Relaxed surfaces of Ge3N4 (P31c)

Miller indices refer to the conventional cell with roughly a = 8.2 Å, c = 5.9 Å. A slab's termination, or an adsorbate's site, needn't be the most stable one. Unless it was free, the lattice is the bulk crystal's, which may come from another functional.

A (10-10) slab (24 Ge and 32 N atoms), relaxed in r2SCAN with the first 20 atoms held:
56
Lattice="5.9397 0 0 0 8.2148 0 0 0 27.5484" pbc="T T F"
Ge 2.969 6.79 11.2
Ge 2.969 1.668 11.622
N 4.322 2.879 11.912
N 1.352 2.328 12.23
N 3.33 0 12.304
N 2.715 5.433 12.424
N 5.685 5.394 12.401
Ge 4.179 4.442 12.873
Ge 1.209 5.501 13.484
Ge 1.209 2.379 14.064
Ge 2.969 7.971 14.09
N 1.352 7.115 14.357
N 2.715 1.494 14.653
N 5.685 1.494 14.698
N 1.203 4.107 14.675
N 4.173 4.107 14.675
N 4.322 7.115 14.994
Ge 4.179 2.379 15.287
Ge 5.939 7.971 15.261
Ge 4.179 5.501 15.867
N 1.257 2.92 7.265
N 2.815 5.558 7.432
N 1.28 0.032 7.543
Ge 2.744 3.734 7.52
N 5.7 5.573 7.529
Ge 1.283 6.494 7.489
N 4.187 8.2 7.487
N 4.286 2.971 7.909
Ge 5.911 3.809 8.121
Ge 4.235 6.539 8.142
Ge 4.208 1.292 8.719
Ge 1.232 0.401 9.33
N 2.739 1.314 9.838
N 5.683 1.308 9.841
N 0.345 4.109 9.921
N 4.302 6.361 9.999
N 1.366 6.964 10.27
Ge 5.932 5.77 10.621
Ge 5.934 2.685 11.031
Ge 1.263 4.444 16.461
N 5.714 5.403 16.909
N 0.324 0.009 17.028
N 2.717 5.448 16.956
N 4.325 2.338 17.165
N 1.422 2.88 17.41
Ge 0.062 1.719 17.671
Ge 0.087 6.741 18.096
Ge 2.978 2.834 18.447
Ge 2.962 5.706 18.82
N 4.414 6.875 19.053
N 1.468 6.74 19.3
Ge 4.269 0.359 19.461
N 2.767 1.244 19.486
N 5.839 1.209 19.497
N 3.246 4.147 19.596
Ge 1.365 0.217 20.18

A (10-10) slab (24 Ge and 32 N atoms), relaxed in r2SCAN:
56
Lattice="5.9397 0 0 0 8.2148 0 0 0 28.1284" pbc="T T F"
N 4.938 5.613 6.693
N 4.413 2.659 6.869
N 3.043 8.144 7.377
Ge 5.211 4.047 7.525
Ge 3.976 6.633 7.703
Ge 4.187 1.361 8.056
Ge 1.607 0.322 8.735
N 5.872 1.146 9.04
N 0.233 4.119 9.127
N 2.822 1.577 9.313
N 4.408 6.467 9.478
N 1.529 6.924 9.666
Ge 0.107 5.78 9.971
Ge 0.125 2.609 10.256
Ge 3.083 6.794 10.68
Ge 3.085 1.743 11.079
N 4.515 2.857 11.302
N 1.429 2.401 11.584
N 3.39 0.041 11.728
N 5.845 5.398 11.764
N 2.864 5.42 11.858
Ge 4.356 4.425 12.244
Ge 1.34 5.499 12.888
Ge 1.248 2.407 13.423
Ge 3.043 7.999 13.509
N 1.437 7.126 13.748
N 2.766 1.528 14.031
N 5.736 1.528 14.098
N 1.319 4.114 14.078
N 4.289 4.114 14.051
N 4.406 7.126 14.381
Ge 0.073 7.999 14.62
Ge 4.218 2.407 14.706
Ge 4.31 5.499 15.241
Ge 1.386 4.425 15.884
N 5.834 5.42 16.271
N 0.42 0.041 16.4
N 2.875 5.398 16.364
N 4.399 2.401 16.544
N 1.545 2.857 16.827
Ge 0.115 1.743 17.05
Ge 0.113 6.794 17.448
Ge 3.095 2.609 17.872
Ge 3.077 5.78 18.157
N 4.499 6.924 18.463
N 1.438 6.467 18.65
N 5.792 1.577 18.815
N 3.203 4.119 19.001
N 2.902 1.146 19.089
Ge 4.577 0.322 19.393
Ge 1.217 1.361 20.072
Ge 1.006 6.633 20.425
Ge 2.241 4.047 20.603
N 0.073 8.144 20.751
N 1.443 2.659 21.259
N 1.968 5.613 21.436

A (11-20) slab (36 Ge and 48 N atoms), relaxed in r2SCAN with the first 36 atoms held:
84
Lattice="5.9397 0 0 0 14.2284 0 0 0 26.2222" pbc="T T F"
Ge 1.209 1.803 10.723
Ge 4.179 12.426 10.723
N 1.203 0 11.057
N 4.173 0 11.057
N 3.33 4.743 11.057
N 0.36 9.486 11.057
Ge 2.969 6.529 11.301
Ge 5.939 7.7 11.301
N 1.352 6.796 12.158
N 4.322 7.432 12.158
N 1.352 2.763 12.285
N 4.322 11.465 12.285
Ge 2.969 3.639 12.482
Ge 5.939 10.59 12.482
Ge 4.179 0.611 12.786
N 4.322 2.445 12.837
N 1.352 11.783 12.837
Ge 1.209 13.617 12.786
Ge 5.939 3.053 13.496
Ge 2.969 11.175 13.496
N 5.685 0.022 13.671
N 2.715 14.206 13.671
N 2.715 4.862 13.839
Ge 1.209 5.923 13.771
Ge 4.179 8.305 13.771
N 5.685 9.366 13.839
N 5.685 4.84 13.878
N 2.715 9.388 13.878
Ge 4.179 5.312 14.83
Ge 1.209 8.917 14.83
N 0.36 2.371 15.165
N 1.203 7.114 15.165
N 4.173 7.114 15.165
N 3.33 11.857 15.165
Ge 5.939 0.586 15.408
Ge 2.969 13.643 15.408
N 0.477 2.446 6.775
N 3.447 11.782 6.775
Ge 0.231 0.948 7.651
Ge 3.201 13.28 7.651
N 4.42 0.318 8.079
Ge 5.845 3.538 8.087
Ge 2.875 10.691 8.087
N 1.45 13.911 8.079
N 4.384 4.548 8.165
N 1.414 9.68 8.165
N 1.384 4.646 8.668
N 4.354 9.582 8.668
Ge 1.113 6.35 8.888
Ge 4.082 7.879 8.888
Ge 3.12 4.068 9.303
Ge 0.15 10.16 9.303
N 5.794 2.098 9.521
N 2.824 12.131 9.521
N 2.612 7.148 9.58
N 5.582 7.08 9.58
Ge 4.169 1.196 9.672
Ge 1.199 13.032 9.672
N 2.755 2.312 9.83
N 5.725 11.916 9.83
N 4.246 0.468 16.235
N 1.277 13.76 16.235
N 4.324 4.366 16.366
N 1.354 9.862 16.366
Ge 5.905 3.485 16.582
Ge 2.935 10.743 16.582
N 1.189 4.768 17.001
Ge 1.226 6.639 16.971
Ge 4.196 7.589 16.971
N 4.159 9.461 17.001
Ge 2.937 4.512 17.519
Ge 5.906 9.716 17.519
N 2.924 6.492 17.759
N 5.894 7.736 17.759
Ge 4.23 1.101 18.027
N 5.801 2.284 17.997
N 2.831 11.944 17.997
Ge 1.26 13.127 18.027
N 2.999 2.795 18.297
N 0.029 11.434 18.297
Ge 1.505 1.82 18.534
Ge 4.475 12.409 18.534
N 2.3 0.272 18.844
N 5.27 13.956 18.844

A (0001) slab (24 Ge and 32 N atoms), relaxed in r2SCAN with the first 28 atoms held:
56
Lattice="8.2148 0 0 -4.1074 7.1142 0 0 0 24.4164" pbc="T T F"
N -1.287 2.274 9.92
N 2.781 4.862 9.92
N -1.494 7.092 9.92
Ge 1.425 3.639 10.174
Ge -1.668 4.061 10.174
Ge 0.244 6.529 10.174
N 0 4.743 10.535
N 0 0 11.378
Ge 1.728 0.611 11.384
Ge 6.821 1.191 11.384
Ge 3.773 5.312 11.384
N 5.208 0.318 11.527
N 1.779 2.445 11.527
N 5.335 4.351 11.527
N 2.613 0.022 12.89
N 6.889 2.252 12.89
N 2.82 4.84 12.89
Ge 4.351 0.586 13.144
Ge 2.439 3.053 13.144
Ge 5.532 3.475 13.144
N 4.107 2.371 13.505
N 0 0 14.348
Ge -0.335 1.803 14.354
Ge 2.714 5.923 14.354
Ge -2.379 6.503 14.354
N 1.228 2.763 14.497
N -2.328 4.669 14.497
N 1.1 6.796 14.497
N 2.552 0.013 6.886
N 6.928 2.203 6.886
N 2.843 4.898 6.886
N 4.107 2.371 7.183
Ge 4.109 0.562 7.4
Ge 2.54 3.275 7.4
Ge 5.674 3.277 7.4
Ge -0.327 1.793 8.35
Ge 2.718 5.934 8.35
Ge -2.391 6.501 8.35
N 0 0 8.382
N 1.301 2.68 8.586
N -2.437 4.648 8.586
N 1.136 6.901 8.586
N -1.286 2.231 15.886
N 2.818 4.885 15.886
N -1.532 7.112 15.886
Ge 1.446 3.645 16.163
Ge -1.674 4.039 16.163
Ge 0.228 6.545 16.163
N 0 4.743 16.376
Ge 1.566 0.914 17.074
Ge 6.64 0.899 17.074
Ge 4.116 5.301 17.074
N 0 0 17.471
N 5.182 0.145 17.576
N 1.642 2.554 17.576
N 5.498 4.416 17.576

A (10-11) slab (36 Ge and 48 N atoms), relaxed in r2SCAN with the first 30 atoms held:
84
Lattice="8.2148 0 0 4.1074 9.2678 0 0 0 27.2812" pbc="T T F"
N 6.928 5.389 11.212
N 8.215 2.674 11.509
N 5.208 2.525 11.827
N 11.035 9.262 11.848
Ge 1.728 2.209 11.906
Ge 6.821 1.764 12.277
N 9.994 6.55 12.336
N 2.613 3.626 12.684
Ge 5.532 8.377 12.917
Ge 6.821 5.496 13.03
N 1.779 0.893 13.191
Ge 4.351 3.357 13.24
Ge 10.654 8.053 13.188
Ge 9.943 5.051 13.402
N 6.889 7.275 13.506
N 5.208 4.917 13.699
N 8.215 4.578 13.789
N 4.107 7.762 13.902
N 6.889 1.915 14.113
N 9.443 8.698 14.412
N 4.107 2.217 14.662
Ge 2.439 1.462 14.822
Ge 4.351 6.159 14.769
Ge 7.88 3.198 14.949
N 2.613 5.564 14.935
Ge 7.88 7.869 14.918
Ge 5.532 1.138 15.092
N 1.228 2.552 15.674
N 6.928 9.196 15.772
N 8.215 6.481 16.069
N 4.129 8.136 6.789
N 9.373 7.673 7.299
N 3.392 5.333 7.55
Ge 5.651 7.826 7.528
Ge 11.073 7.136 7.636
N 1.519 2.77 7.833
N 6.788 9.118 8.059
Ge 8.556 8.683 8.539
Ge 2.355 4.161 8.575
Ge 4.98 4.89 8.557
N 5.974 6.411 8.67
Ge 1.755 1.304 8.803
Ge 6.826 1.787 8.756
N 6.704 3.559 8.925
N 5.201 1.077 9.064
N 8.218 0.74 9.205
N 3.939 3.852 9.568
N 11.114 7.298 9.582
N 9.399 4.926 9.806
N 8.286 7.735 10.125
Ge 4.306 2.224 10.252
Ge 7.857 4.09 10.297
Ge 6.644 6.968 10.31
Ge 11.999 8.618 10.401
N 2.616 1.553 10.451
Ge 9.7 6.597 10.501
N 5.369 8.016 11.129
N 6.944 3.813 16.413
N 5.185 6.334 16.396
Ge 9.963 6.016 16.475
Ge 6.797 5.582 16.811
N 5.876 1.098 16.899
N 10.817 7.474 17.214
Ge 1.451 2.962 17.448
Ge 2.745 0.027 17.596
Ge 6.548 2.596 17.726
N 10.033 4.714 17.783
Ge 4.315 7.144 17.812
N 2.814 1.817 18.034
Ge 9.963 8.891 18.053
N 5.237 8.712 18.282
N 8.25 2.354 18.463
N 8.21 8.449 18.477
N 6.834 5.811 18.657
Ge 8.22 0.648 19.017
N 5.396 3.288 18.954
N 4.075 6.028 19.235
Ge 3.727 2.748 19.272
Ge 8.193 6.814 19.274
N 6.645 0.186 19.56
Ge 2.392 5.23 19.572
Ge 5.517 5.015 19.752
N 9.484 6.401 20.32
N 2.908 3.723 20.452

A (21-30) slab (48 Ge and 64 N atoms), relaxed in r2SCAN with the first 40 atoms held:
112
Lattice="5.9397 0 0 0 21.7342 0 0 0 24.4659" pbc="T T F"
N 5.685 11.495 10.209
Ge 5.939 2.906 10.441
Ge 1.209 15.679 10.373
N 1.352 4.145 10.563
N 4.322 21.478 10.719
N 1.352 20.853 10.839
N 2.715 6.682 10.924
N 5.685 6.726 10.916
N 1.203 13.972 11.043
N 4.173 13.972 11.043
Ge 4.179 12.139 11.055
Ge 2.969 3.672 11.326
N 1.352 16.918 11.726
Ge 2.969 17.814 11.754
N 0.36 9.315 11.939
N 2.715 1.99 12.038
N 5.685 1.961 12.004
Ge 4.179 0.906 12.138
N 4.322 16.709 12.328
Ge 5.939 7.607 12.516
Ge 4.179 14.899 12.625
Ge 1.209 20.301 12.588
Ge 2.969 6.457 12.737
N 3.33 4.657 12.835
N 4.322 11.49 12.771
Ge 1.209 13.698 12.856
Ge 5.939 17.431 12.861
N 2.715 19.272 12.855
N 5.685 19.258 12.898
Ge 1.209 1.707 13.062
Ge 5.939 10.668 13.13
N 1.352 11.907 13.252
N 4.322 7.506 13.407
N 1.352 6.881 13.528
N 2.715 14.444 13.613
N 5.685 14.488 13.605
N 1.203 0 13.732
N 4.173 0 13.732
Ge 4.179 19.901 13.744
Ge 2.969 11.435 14.015
N 4.569 0.963 6.513
Ge 5.909 13.245 6.924
Ge 1.238 19.99 7.141
N 3.381 10.734 7.333
N 2.78 3.673 7.412
N 5.666 3.75 7.442
N 4.221 17.794 7.36
Ge 5.597 1.939 7.548
Ge 0.686 7.882 7.539
Ge 4.256 21.242 7.486
Ge 1.329 4.554 7.644
Ge 3.075 12.373 7.942
N 1.317 18.186 7.908
N 4.383 13.633 8.059
N 1.342 13.08 8.164
Ge 5.703 17.388 8.158
N 2.706 20.755 8.207
Ge 4.13 4.485 8.301
N 4.267 6.291 8.282
N 5.692 20.526 8.317
N 1.2 6.218 8.376
Ge 2.924 17.621 8.59
Ge 2.937 9.903 8.89
N 1.283 9.054 8.99
N 0.292 1.534 9.204
N 5.702 15.957 9.294
Ge 4.204 14.871 9.417
N 2.721 15.939 9.362
N 4.298 8.927 9.651
Ge 0.005 21.521 9.827
Ge 4.179 7.099 9.887
N 2.782 11.605 9.941
Ge 1.157 12.558 9.916
Ge 2.964 20.406 10.025
N 4.314 3.699 10.05
N 3.296 18.613 10.138
Ge 1.21 5.977 10.199
Ge 5.932 9.647 10.159
N 1.24 3.051 14.322
Ge 2.868 3.881 14.422
N 5.666 9.713 14.646
N 2.632 9.768 14.686
N 0.396 17.003 14.655
Ge 4.13 8.757 14.836
N 4.154 2.724 15.014
Ge 4.068 0.89 15.345
Ge 1.23 6.475 15.348
Ge 0.018 15.283 15.26
Ge 5.768 3.464 15.419
Ge 2.982 14.248 15.396
N 4.385 19.25 15.439
N 2.701 5.306 15.599
N 3.162 12.43 15.594
Ge 1.418 21.393 15.559
N 5.739 5.252 15.767
Ge 1.14 9.534 15.85
Ge 0.024 18.316 15.918
N 1.31 19.623 15.905
Ge 4.214 6.19 15.989
N 5.92 0.913 16.145
N 4.294 15.256 16.141
N 1.277 14.239 16.176
N 2.93 0.045 16.42
N 4.175 7.873 16.444
Ge 1.472 12.363 16.393
N 0.529 1.964 16.495
N 1.165 7.829 16.514
Ge 2.935 19.123 16.528
N 0.774 10.927 17.006
Ge 4.156 16.723 17.216
N 5.725 17.456 17.476
N 2.658 17.635 17.46

A (10-12) slab (48 Ge and 64 N atoms), relaxed in r2SCAN with the first 46 atoms held:
112
Lattice="8.2148 0 0 0 15.4184 0 0 0 24.8627" pbc="T T F"
N 6.889 13.242 10.549
Ge 6.821 1.565 10.574
N 2.82 5.512 10.558
Ge 1.728 1.03 10.797
N 0 0.463 11.028
N 5.208 0.814 11.042
N 4.107 8.173 11.028
Ge 2.439 12.6 11.093
N 4.107 13.369 11.164
Ge 5.532 4.351 11.318
Ge 5.836 7.611 11.268
N 1.1 7.936 11.287
Ge 5.532 12.211 11.255
Ge 2.439 3.961 11.481
Ge 2.714 7.076 11.492
N 2.82 10.854 11.547
N 6.889 3.124 11.555
Ge 7.88 14.221 11.727
N 4.107 3.471 12.077
N 5.887 5.973 12.107
N 1.228 13.389 12.229
N 2.613 1.067 12.414
Ge 4.351 1.684 12.431
N 6.721 8.734 12.431
N 1.228 4.215 12.841
Ge 0.244 8.313 12.883
N 5.887 11.631 12.963
Ge 7.88 3.273 13.079
N 2.781 6.677 13.29
Ge 2.714 10.418 13.315
N 6.928 14.366 13.299
Ge 5.836 9.883 13.538
N 0 1.608 13.768
Ge 6.546 6.035 13.833
N 4.107 9.317 13.768
N 1.1 9.668 13.783
N 0 6.804 13.904
Ge 1.728 1.046 14.009
N 5.208 1.371 14.028
Ge 1.425 5.646 13.996
Ge 1.425 13.204 14.059
Ge 6.821 0.51 14.232
Ge 6.546 12.815 14.221
N 6.928 4.289 14.287
N 2.781 11.977 14.296
Ge 3.773 7.656 14.468
N 6.968 5.793 7.363
N 1.265 1.769 7.451
N 5.843 9.083 7.453
N 2.344 4.669 7.735
Ge 7.948 1.088 7.894
Ge 0.631 5.718 7.932
Ge 5.999 7.383 8.003
N 7.372 11.857 7.996
N 4.153 6.918 8.122
N 8.151 14.676 8.093
Ge 2.855 8.159 8.178
N 1.196 7.412 8.334
N 5.233 14.396 8.445
Ge 1.485 3.208 8.519
Ge 6.66 4.171 8.486
Ge 6.421 10.311 8.616
N 6.705 2.093 8.741
Ge 6.748 13.49 8.678
Ge 1.577 14.278 8.704
N 2.651 9.818 8.781
Ge 0.77 11.18 8.77
Ge 3.618 5.327 8.895
N 0.127 4.376 9.065
N 1.743 12.598 9.347
N 5.176 4.494 9.468
N 8.036 9.901 9.531
N 6.772 7.39 9.731
Ge 0.209 8.162 9.736
N 2.642 15.279 9.701
N 5.29 10.811 10.03
Ge 4.47 14.815 10.032
N 1.993 2.708 10.212
Ge 3.748 9.885 10.295
N 8.213 12.313 14.788
N 1.77 14.821 14.872
N 5.35 6.848 14.99
N 2.569 2.274 15.121
N 6.678 9.974 15.178
Ge 0.24 10.541 15.223
Ge 4.31 1.849 15.56
N 5.379 12.983 15.558
N 1.766 5.057 15.686
Ge 3.745 12.144 15.879
N 6.709 0.091 16.071
Ge 6.868 3.969 16.122
N 2.762 7.784 16.061
Ge 1.688 3.297 16.393
N 5.224 3.141 16.505
Ge 5.087 14.476 16.531
N 8.162 2.721 16.584
Ge 5.662 9.548 16.606
N 4.074 10.46 16.627
N 3.983 0.452 16.661
Ge 2.536 9.479 16.663
Ge 2.355 14.89 16.703
N 1.098 10.413 16.797
Ge 8.059 0.938 16.927
Ge 2.611 6.117 16.876
Ge 5.826 6.697 16.869
N 7.011 5.41 17.146
N 3.393 13.421 17.123
Ge 4.208 4.062 17.646
N 4.252 5.873 17.62
N 5.822 8.275 17.732
N 1.18 0.264 17.781
N 2.505 3.758 17.94

A (2-1-12) slab (60 Ge and 80 N atoms), relaxed in r2SCAN with the first 52 atoms held:
140
Lattice="10.1372 0 0 0 14.2284 0 0 0 25.9838" pbc="T T F"
Ge 9.939 7.7 11.122
Ge 6.906 8.305 11.143
Ge 1.838 13.037 11.143
Ge 4.87 13.643 11.122
N 0.211 9.486 11.272
N 5.28 11.857 11.272
Ge 0.98 1.803 11.763
Ge 6.048 5.312 11.763
Ge 8.982 10.59 11.814
Ge 3.913 10.753 11.814
N 0.705 0 11.955
N 5.774 7.114 11.955
N 7.87 0.022 12.304
N 2.802 7.092 12.304
N 2.634 2.274 12.426
Ge 8.16 3.053 12.408
Ge 3.092 4.061 12.408
N 7.702 4.84 12.426
N 7.734 9.366 12.403
N 2.665 11.977 12.403
N 4.969 0.318 12.72
N 10.038 6.796 12.72
N 9.934 2.763 12.795
N 4.865 4.351 12.795
Ge 4.376 7.725 12.972
Ge 9.445 13.617 12.972
N 4.419 9.559 13.118
N 9.487 11.783 13.118
Ge 6.611 0.586 13.528
Ge 3.578 1.191 13.55
Ge 8.646 5.923 13.55
Ge 1.542 6.529 13.528
N 7.02 2.371 13.679
N 1.951 4.743 13.679
Ge 5.653 3.475 14.22
Ge 0.585 3.639 14.22
Ge 7.788 8.917 14.17
Ge 2.72 12.426 14.17
N 2.445 0 14.362
N 7.514 7.114 14.362
N 4.542 7.137 14.711
N 9.61 14.206 14.711
N 4.405 2.252 14.81
N 9.474 4.862 14.81
N 9.442 9.388 14.832
Ge 4.832 10.167 14.815
Ge 9.9 11.175 14.815
N 4.374 11.954 14.832
N 1.641 7.432 15.127
N 6.709 13.91 15.127
N 6.606 9.878 15.202
N 1.537 11.465 15.202
N 1.313 10.292 6.228
N 6.382 11.051 6.228
N 7.39 0.198 6.896
N 2.322 6.916 6.896
Ge 7.839 1.874 7.13
Ge 2.77 5.24 7.13
N 1.127 9.851 7.211
N 6.196 11.492 7.211
N 4.433 0.826 7.478
N 9.456 2.549 7.452
N 4.387 4.565 7.452
N 9.502 6.288 7.478
N 1.474 0.308 7.927
Ge 4.672 2.755 7.942
Ge 9.741 4.36 7.942
N 6.542 6.806 7.927
Ge 6.012 0.215 8.057
N 6.523 2.741 8.101
N 1.454 4.373 8.101
Ge 0.944 6.9 8.057
Ge 3.009 0.643 8.721
Ge 0.193 1.217 8.714
Ge 5.262 5.897 8.714
Ge 8.078 6.471 8.721
Ge 4.347 8.956 8.912
Ge 9.415 12.386 8.912
N 3.498 2.398 9.258
N 8.566 4.716 9.258
N 9.117 0.061 9.448
N 4.048 7.053 9.448
Ge 2.116 3.499 9.583
Ge 7.184 3.615 9.583
N 1.121 7.242 9.842
N 6.189 14.1 9.842
N 0.752 2.395 10.064
N 5.82 4.719 10.064
N 5.945 9.398 10.055
N 0.876 11.945 10.055
N 8.329 7.495 10.279
N 3.261 13.847 10.279
N 3.18 9.806 10.406
Ge 1.486 10.303 10.366
Ge 6.555 11.04 10.366
N 8.248 11.537 10.406
Ge 7.785 0.543 10.551
Ge 2.717 6.571 10.551
N 7.658 2.365 10.791
N 2.59 4.749 10.791
Ge 1.037 0.659 15.305
Ge 6.106 6.455 15.305
N 1.043 2.487 15.569
N 6.111 4.628 15.569
Ge 3.261 7.777 15.916
Ge 8.33 13.566 15.916
Ge 0.298 8.364 16.002
Ge 5.367 12.979 16.002
N 3.714 9.512 16.103
N 8.783 11.831 16.103
Ge 4.406 1.823 16.604
Ge 9.475 5.291 16.604
Ge 2.253 10.494 16.759
Ge 7.321 10.848 16.759
N 4.209 0.001 16.869
N 9.277 7.113 16.869
N 1.284 0.119 17.08
N 6.353 6.995 17.08
Ge 1.482 3.228 17.221
Ge 6.551 3.886 17.221
N 6.066 2.128 17.329
N 0.997 4.986 17.329
N 1.213 9.108 17.329
N 6.282 12.235 17.329
Ge 7.817 8.04 17.407
Ge 2.748 13.302 17.407
N 8.446 0.368 17.491
N 3.377 6.746 17.491
N 3.232 2.837 17.641
N 8.3 4.277 17.641
Ge 10.061 0.809 18.006
Ge 4.992 6.305 18.006
N 7.867 9.639 17.991
N 2.798 11.703 17.991
Ge 6.682 0.494 18.371
Ge 1.614 6.62 18.371
N 0.327 2.465 18.557
N 5.396 4.649 18.557
Ge 8.809 3.255 19.111
Ge 3.741 3.859 19.111
